Relaxed crystal structures

Pb2NiWO6 (R3), relaxed in r2SCAN+U:
{"group": "R3", "cell": {"a": 5.647, "c": 13.709}, "sites": [["Pb", "3a", 0, 0, 0.272], ["Pb", "3a", 0, 0, 0.7697], ["Ni", "3a", 0, 0, 0.014], ["W", "3a", 0, 0, 0.5133], ["O", "9b", 0.2209, 0.3522, 0.0958], ["O", "9b", 0.7853, 0.6545, 0.9244]]}

NiTiWO6 (P312), relaxed in r2SCAN+U:
{"group": "P312", "cell": {"a": 5.035, "c": 4.406}, "sites": [["Ni", "1a", 0, 0, 0], ["Ti", "1d", "1/3", "2/3", 0.5], ["W", "1f", "2/3", "1/3", 0.5], ["O", "6l", 0.3533, 0.0061, 0.2652]]}

NiSnWO6 (P312), relaxed in r2SCAN+U:
{"group": "P312", "cell": {"a": 5.173, "c": 4.425}, "sites": [["Ni", "1a", 0, 0, 0], ["Sn", "1d", "1/3", "2/3", 0.5], ["W", "1f", "2/3", "1/3", 0.5], ["O", "6l", 0.3573, 0.019, 0.261]]}

NiZrWO6 (P312), relaxed in r2SCAN+U:
{"group": "P312", "cell": {"a": 5.227, "c": 4.393}, "sites": [["Ni", "1a", 0, 0, 0], ["Zr", "1d", "1/3", "2/3", 0.5], ["W", "1f", "2/3", "1/3", 0.5], ["O", "6l", 0.358, 0.0238, 0.2622]]}

Cd2NiWO6 (R-3), relaxed in r2SCAN+U:
{"group": "R-3", "cell": {"a": 5.422, "c": 13.519}, "sites": [["Cd", "6c", 0, 0, 0.2602], ["Ni", "3a", 0, 0, 0], ["W", "3b", 0, 0, 0.5], ["O", "18f", 0.0177, 0.4116, 0.2487]]}

Ca2NiWO6 (R3), relaxed in r2SCAN+U:
{"group": "R3", "cell": {"a": 5.497, "c": 13.265}, "sites": [["Ca", "3a", 0, 0, 0.285], ["Ca", "3a", 0, 0, 0.784], ["Ni", "3a", 0, 0, 0.028], ["W", "3a", 0, 0, 0.5276], ["O", "9b", 0.2561, 0.3515, 0.11], ["O", "9b", 0.7481, 0.6541, 0.9406]]}

La2NiWO6 (P-1), relaxed in r2SCAN+U:
{"group": "P-1", "cell": {"a": 5.515, "b": 5.547, "c": 5.624, "alpha": 62.3, "beta": 60.95, "gamma": 62.35}, "sites": [["La", "2i", 0.2536, 0.2487, 0.2389], ["Ni", "1a", 0, 0, 0], ["W", "1h", 0.5, 0.5, 0.5], ["O", "2i", 0.1583, 0.7574, 0.3418], ["O", "2i", 0.2821, 0.6764, 0.8171], ["O", "2i", 0.3319, 0.1755, 0.7798]]}

NiWO4 (I41/a), relaxed in r2SCAN+U:
{"group": "I4_1/a", "origin": 2, "cell": {"a": 5.212, "c": 9.99}, "sites": [["Ni", "4b", 0, 0.25, 0.625], ["W", "4a", 0, 0.25, 0.125], ["O", "16f", 0.121, 1.0011, 0.232]]}

Ba2NiWO6 (P-3m1), relaxed in r2SCAN+U:
{"group": "P-3m1", "cell": {"a": 5.786, "c": 5.027}, "sites": [["Ba", "2d", "1/3", "2/3", 0.7695], ["Ni", "1a", 0, 0, 0], ["W", "1b", 0, 0, 0.5], ["O", "6i", 0.1543, 0.8457, 0.2695]]}

Ba2MgWO6 (P-3m1), relaxed in r2SCAN+U:
{"group": "P-3m1", "cell": {"a": 5.808, "c": 5.135}, "sites": [["Ba", "2d", "1/3", "2/3", 0.7399], ["Mg", "1a", 0, 0, 0], ["W", "1b", 0, 0, 0.5], ["O", "6i", 0.1521, 0.8479, 0.2719]]}
